Relaxed surfaces of Pb2WO5 (C2/m)

Miller indices refer to the conventional cell with roughly a = 14.4 Å, b = 6.0 Å, c = 7.5 Å, beta = 111.8°. A slab's termination, or an adsorbate's site, needn't be the most stable one. Unless it was free, the lattice is the bulk crystal's, which may come from another functional.

A (20-1) slab (30 O, 12 Pb and 6 W atoms), relaxed in r2SCAN+U with the first 20 atoms held:
48
Lattice="5.8352 0 0 2.9176 7.9896 0 0 0 32.806" pbc="T T F"
O 4.416 7.82 13.321
O 7.254 7.82 13.321
O 4.336 4.386 13.428
O 7.334 4.386 13.428
W 2.918 4.056 14.442
Pb 5.835 1.146 15
O 2.918 2.359 15.044
Pb 5.835 6.489 15.459
O 2.918 5.185 15.819
O 1.442 0 16.403
O 4.394 0 16.403
O 5.835 2.805 16.987
Pb 2.918 1.5 17.347
O 5.835 5.63 17.762
Pb 2.918 6.844 17.806
W 5.835 3.934 18.364
O 1.419 3.603 19.378
O 4.416 3.603 19.378
O 1.499 0.169 19.485
O 4.336 0.169 19.485
O 1.446 0.804 8.088
O 4.389 0.804 8.088
W 5.835 0.191 8.884
O 2.918 6.363 9.007
Pb 5.835 5.38 9.114
Pb 2.918 2.566 9.247
O 4.439 4.097 10.325
O 7.231 4.097 10.325
O 5.835 0.83 10.548
O 5.835 6.784 10.994
Pb 2.918 5.552 11.294
O 2.918 1.691 11.514
Pb 5.835 2.989 11.808
W 2.918 0.061 12.274
W 5.835 7.929 20.532
Pb 2.918 5.001 20.998
O 5.835 6.298 21.292
Pb 5.835 2.438 21.512
O 2.918 1.205 21.812
O 2.918 7.16 22.258
O 1.522 3.892 22.481
O 4.314 3.892 22.481
Pb 5.835 5.424 23.559
Pb 2.918 2.609 23.692
O 5.835 1.627 23.798
W 2.918 7.799 23.922
O 4.363 7.186 24.718
O 7.307 7.186 24.718
